Relaxed surfaces of ScZr2N3 (P-3m1)

Miller indices refer to the conventional cell with roughly a = 3.2 Å, c = 7.8 Å. A slab's termination, or an adsorbate's site, needn't be the most stable one. Unless it was free, the lattice is the bulk crystal's, which may come from another functional.

A (10-12) slab (15 N, 5 Sc and 10 Zr atoms), relaxed in PBEsol:
30
Lattice="3.1989 0 0 0 9.5963 0 0 0 24.0659" pbc="T T F"
N 0 3.217 7.439
N 0 6.384 7.534
N 0 9.585 7.5
Zr 1.599 1.6 7.609
Zr 1.599 4.811 7.618
Sc 1.599 7.984 7.6
N 1.599 1.594 9.75
N 1.599 4.82 9.748
Zr 0 -0.001 9.779
Zr 0 3.188 9.783
Sc 0 6.408 9.807
N 1.599 7.98 9.759
N 0 0 12.033
Zr 1.599 1.613 12.003
Sc 1.599 4.798 12.033
N 0 6.375 12.011
N 0 3.22 12.055
Zr 1.599 7.982 12.062
Zr 0 0 14.287
N 1.599 1.616 14.307
Sc 0 3.188 14.259
N 1.599 4.776 14.318
Zr 0 6.407 14.283
N 1.599 8.001 14.316
Zr 1.599 4.785 16.448
Sc 1.599 1.612 16.466
N 0 3.212 16.531
Zr 1.599 7.995 16.457
N 0 0.01 16.566
N 0 6.378 16.627

A (10-13) slab (36 N, 12 Sc and 24 Zr atoms), relaxed in PBEsol:
72
Lattice="6.3978 0 0 1.5994 11.422 0 0 0 26.4022" pbc="T T F"
Sc 6.389 0.376 7.552
N 4.913 1.717 7.846
N 1.477 1.706 7.852
Zr 3.197 3.111 8.219
Zr 6.395 3.268 8.282
N 1.619 4.766 8.401
N 4.776 4.767 8.4
Zr 3.196 6.255 8.891
Zr 6.401 6.29 8.906
N 1.595 7.807 9.125
N 4.799 7.825 9.124
Sc 3.22 9.323 9.487
Sc 6.372 9.331 9.481
N 1.597 10.946 9.542
N 4.795 10.896 9.771
Zr 4.759 1.049 9.995
Zr 1.638 1.058 9.976
N 3.2 2.672 10.304
N 6.401 2.685 10.332
Zr 1.606 4.259 10.692
Zr 4.791 4.259 10.691
N 3.198 5.851 10.99
N 6.395 5.851 10.997
Sc 1.601 7.394 11.353
Sc 4.796 7.386 11.361
N 3.195 8.939 11.609
N 6.399 8.945 11.611
Zr 1.601 10.539 11.902
Zr 4.795 10.517 11.975
N 1.596 0.66 12.246
N 4.8 0.673 12.225
Zr 3.194 2.233 12.514
Zr 6.402 2.25 12.546
N 1.6 3.809 12.902
N 4.799 3.811 12.899
Sc 3.199 5.37 13.199
Sc 6.398 5.379 13.203
N 1.599 6.94 13.5
N 4.798 6.938 13.503
Zr 3.195 8.5 13.856
Zr 6.403 8.517 13.888
N 1.603 10.089 14.156
N 4.797 10.077 14.177
Zr 4.802 0.232 14.427
Zr 1.598 0.21 14.501
N 3.197 1.804 14.791
N 6.401 1.811 14.793
Sc 1.598 3.356 15.049
Sc 4.801 3.363 15.041
N 3.201 4.898 15.405
N 6.398 4.899 15.412
Zr 1.593 6.491 15.71
Zr 4.806 6.49 15.711
N 3.196 8.064 16.07
N 6.397 8.077 16.098
Zr 1.561 9.691 16.426
Zr 4.838 9.7 16.407
N 6.401 11.276 16.631
Sc 3.225 1.418 16.921
Sc 6.377 1.426 16.915
N 3.201 11.225 16.86
N 1.604 2.942 17.277
N 4.798 2.925 17.278
Zr 3.196 4.46 17.496
Zr 6.401 4.494 17.512
N 1.58 5.984 18.001
N 4.821 5.982 18.002
Zr 3.201 7.482 18.12
Zr 6.4 7.639 18.183
N 1.722 9.043 18.55
N 4.684 9.033 18.556
Sc 3.208 10.373 18.851
